Relaxed surfaces of GdScO2 (R-3m)

Miller indices refer to the conventional cell with roughly a = 3.6 Å, c = 18.4 Å. A slab's termination, or an adsorbate's site, needn't be the most stable one. Unless it was free, the lattice is the bulk crystal's, which may come from another functional.

A (01-12) slab (8 Gd, 16 O and 8 Sc atoms), relaxed in r2SCAN:
32
Lattice="3.6281 0 0 0 12.895 0 0 0 25.5999" pbc="T T F"
O 1.814 1.31 7.811
O 1.814 7.757 7.811
Gd 0 0.092 8.396
Sc 1.814 3.186 8.417
Gd 0 6.539 8.396
Sc 1.814 9.634 8.417
O 1.814 5.124 8.969
O 1.814 11.572 8.969
O 0 0.297 10.634
O 0 6.745 10.634
Sc 0 2.201 11.343
Gd 1.814 5.386 11.292
Sc 0 8.648 11.343
Gd 1.814 11.834 11.292
O 0 4.1 11.986
O 0 10.547 11.986
O 1.814 5.733 13.614
O 1.814 12.18 13.614
Sc 1.814 1.184 14.257
Gd 0 4.446 14.308
Sc 1.814 7.632 14.257
Gd 0 10.894 14.308
O 1.814 3.088 14.966
O 1.814 9.535 14.966
O 0 4.708 16.63
O 0 11.156 16.63
Sc 0 0.199 17.183
Gd 1.814 3.293 17.203
Sc 0 6.646 17.183
Gd 1.814 9.741 17.203
O 0 2.075 17.789
O 0 8.523 17.789

A (11-23) slab (12 Gd, 24 O and 12 Sc atoms), relaxed in r2SCAN:
48
Lattice="6.2841 0 0 -2.0947 12.7237 0 0 0 26.9579" pbc="T T F"
Sc 4.185 4.131 8.414
O 4.029 5.933 8.875
Gd 2.886 0.798 9.247
Gd 2.093 6.988 9.311
O 0.881 1.5 9.481
O 0.119 7.968 9.543
O 3.116 3.083 9.695
Sc 1.024 3.456 9.969
Sc -0.015 9.784 10.206
O -0.043 11.792 10.415
O 1.154 5.436 10.548
Gd -1.016 6.401 10.786
Gd 6.271 0.067 10.943
O 4.155 0.919 11.054
O 3.15 7.407 11.197
Sc 4.143 2.967 11.577
Sc 3.188 9.306 11.884
O 4.154 4.864 12.247
O 3.159 11.238 12.374
Gd 1.047 12.166 12.573
Gd 2.104 5.878 12.683
O 1.055 0.458 12.862
O -0.011 6.839 12.882
Sc 1.052 2.413 13.456
Sc -0.005 8.759 13.502
O 1.059 4.333 14.076
O -0.008 10.714 14.096
Gd 5.228 5.294 14.275
Gd 4.19 11.73 14.385
O 2.078 12.658 14.584
O 3.178 6.308 14.711
Sc 4.144 1.866 15.074
Sc 3.188 8.205 15.381
O 4.181 3.765 15.761
O 3.176 10.253 15.904
Gd 1.061 11.105 16.015
Gd 2.064 4.771 16.172
O -0.107 5.736 16.409
O -1.005 12.104 16.543
Sc 1.062 1.388 16.752
Sc 0.024 7.716 16.989
O 4.216 8.089 17.263
O 0.929 3.204 17.415
O 0.166 9.672 17.477
Gd 5.238 4.184 17.647
Gd 4.445 10.374 17.711
O 3.302 5.239 18.083
Sc 3.146 7.041 18.544

A (02-21) slab (16 Gd, 32 O and 16 Sc atoms), relaxed in r2SCAN with the first 22 atoms held:
64
Lattice="3.6281 0 0 0 24.4807 0 0 0 27.902" pbc="T T F"
O 1.814 10.845 11.775
O 0 23.086 11.775
Gd 0 5.717 12.386
Gd 1.814 17.957 12.386
O 1.814 0.588 12.997
O 0 12.829 12.997
Sc 1.814 2.59 13.168
Sc 0 14.83 13.168
O 1.814 4.591 13.34
O 0 16.831 13.34
Gd 1.814 11.703 13.951
Gd 0 23.943 13.951
O 0 6.574 14.562
O 1.814 18.815 14.562
Sc 0 8.575 14.734
Sc 1.814 20.816 14.734
O 0 10.577 14.906
O 1.814 22.817 14.906
Gd 1.814 5.448 15.516
Gd 0 17.688 15.516
O 0 0.32 16.127
O 1.814 12.56 16.127
Gd 0 24.375 7.776
O 0 6.849 8.344
Sc 0 8.741 8.423
O 1.814 19.354 8.43
Sc 1.814 21.298 8.572
O 1.814 23.375 8.568
Gd 1.814 5.788 9.249
Gd 0 18.277 9.29
O 0 0.753 9.796
O 1.814 13.091 10.03
Sc 0 2.757 10.129
Sc 1.814 15.049 10.153
O 1.814 17.081 10.202
O 0 4.728 10.257
O 0 9.331 10.287
Gd 0 11.949 10.83
Gd 1.814 24.189 10.858
O 1.814 6.806 11.244
Sc 1.814 8.898 11.313
O 0 19.074 11.389
Sc 0 21.089 11.6
Sc 1.814 14.556 16.302
O 1.814 16.572 16.513
Sc 0 2.267 16.589
O 0 4.359 16.658
Gd 0 11.457 17.044
Gd 1.814 23.697 17.072
O 1.814 1.834 17.615
O 1.814 6.436 17.645
O 0 18.565 17.7
Sc 0 20.597 17.749
Sc 1.814 8.408 17.773
O 0 22.555 17.872
O 1.814 10.412 18.107
Gd 1.814 17.369 18.612
Gd 0 5.377 18.653
O 0 12.271 19.334
Sc 0 14.348 19.33
Sc 1.814 2.424 19.479
O 0 16.292 19.472
O 1.814 4.316 19.558
Gd 1.814 11.271 20.126

A (0001) slab (4 Gd, 8 O and 4 Sc atoms, net moment 2 μB), relaxed in r2SCAN with the first 8 atoms held:
16
Lattice="3.6281 0 0 0 6.2841 0 0 0 27.5755" pbc="T T F"
Sc 1.814 1.047 11.779
Sc 0 4.189 11.779
O 1.814 1.047 13.788
O 0 4.189 13.788
Gd 0 2.095 14.828
Gd 1.814 5.237 14.828
O 0 0 15.868
O 1.814 3.142 15.868
O 0 2.086 7.876
Gd 1.814 3.08 8.698
Gd 0 0.086 8.767
O 1.814 0.968 9.773
O 0 4.258 9.773
Sc 0 0.093 17.813
Sc 1.814 3.019 17.835
O 0 2.095 18.064

A (01-12) slab (12 Gd, 24 O and 12 Sc atoms), relaxed in r2SCAN with the first 16 atoms held:
48
Lattice="3.6281 0 0 0 12.895 0 0 0 31.5431" pbc="T T F"
O 1.814 5.73 13.633
O 1.814 12.178 13.633
Sc 1.814 1.182 14.286
Gd 0 4.406 14.286
Sc 1.814 7.63 14.286
Gd 0 10.853 14.286
O 1.814 3.082 14.938
O 1.814 9.529 14.938
O 0 4.709 16.605
O 0 11.157 16.605
Sc 0 0.161 17.257
Gd 1.814 3.385 17.257
Sc 0 6.609 17.257
Gd 1.814 9.833 17.257
O 0 2.061 17.91
O 0 8.508 17.91
O 1.814 1.313 7.818
O 1.814 7.76 7.818
Gd 0 0.091 8.396
Sc 1.814 3.19 8.425
Gd 0 6.538 8.396
Sc 1.814 9.638 8.425
O 1.814 5.128 8.982
O 1.814 11.576 8.982
O 0 0.307 10.636
O 0 6.754 10.636
Sc 0 2.208 11.334
Gd 1.814 5.41 11.302
Sc 0 8.656 11.334
Gd 1.814 11.857 11.302
O 0 4.109 11.969
O 0 10.557 11.969
O 1.814 3.682 19.575
O 1.814 10.129 19.575
Gd 0 2.381 20.241
Sc 1.814 5.583 20.209
Gd 0 8.829 20.241
Sc 1.814 12.03 20.209
O 1.814 1.037 20.907
O 1.814 7.484 20.907
O 0 2.663 22.562
O 0 9.11 22.562
Gd 1.814 1.253 23.148
Sc 0 4.601 23.118
Gd 1.814 7.7 23.148
Sc 0 11.048 23.118
O 0 0.031 23.725
O 0 6.478 23.725

A (02-21) slab (8 Gd, 16 O and 8 Sc atoms, net moment 0.5 μB), relaxed in r2SCAN with the first 12 atoms held:
32
Lattice="3.6289 0 0 -1.8144 12.2474 0 0 0 27.2937" pbc="T T F"
O 1.814 0.589 11.432
Sc 1.814 2.591 11.604
O 1.814 4.594 11.776
Gd 1.814 11.71 12.387
O 0 6.578 12.998
Sc 0 8.581 13.17
O 0 10.583 13.341
Gd 1.814 5.452 13.952
O 0 0.32 14.563
Sc 0 2.323 14.735
O 0 4.325 14.907
Gd 0 11.441 15.518
Gd 1.814 5.957 7.805
O 0 0.912 8.433
Sc 0 2.861 8.571
O 0 4.942 8.593
Gd 0 12.106 9.285
O 1.814 6.825 9.827
Sc 1.814 8.851 10.124
O 1.814 10.848 10.163
Gd 0 5.739 10.87
O 1.814 6.316 16.03
Sc 1.814 8.264 16.539
O 1.814 10.35 16.641
Gd 0 5.26 17.044
O 1.814 0.196 17.636
O 0 7.803 17.566
Sc 1.814 2.213 17.713
O 1.814 4.163 17.882
Gd 1.814 11.377 18.623
Sc 0 8.422 19.432
O 0 10.315 19.537
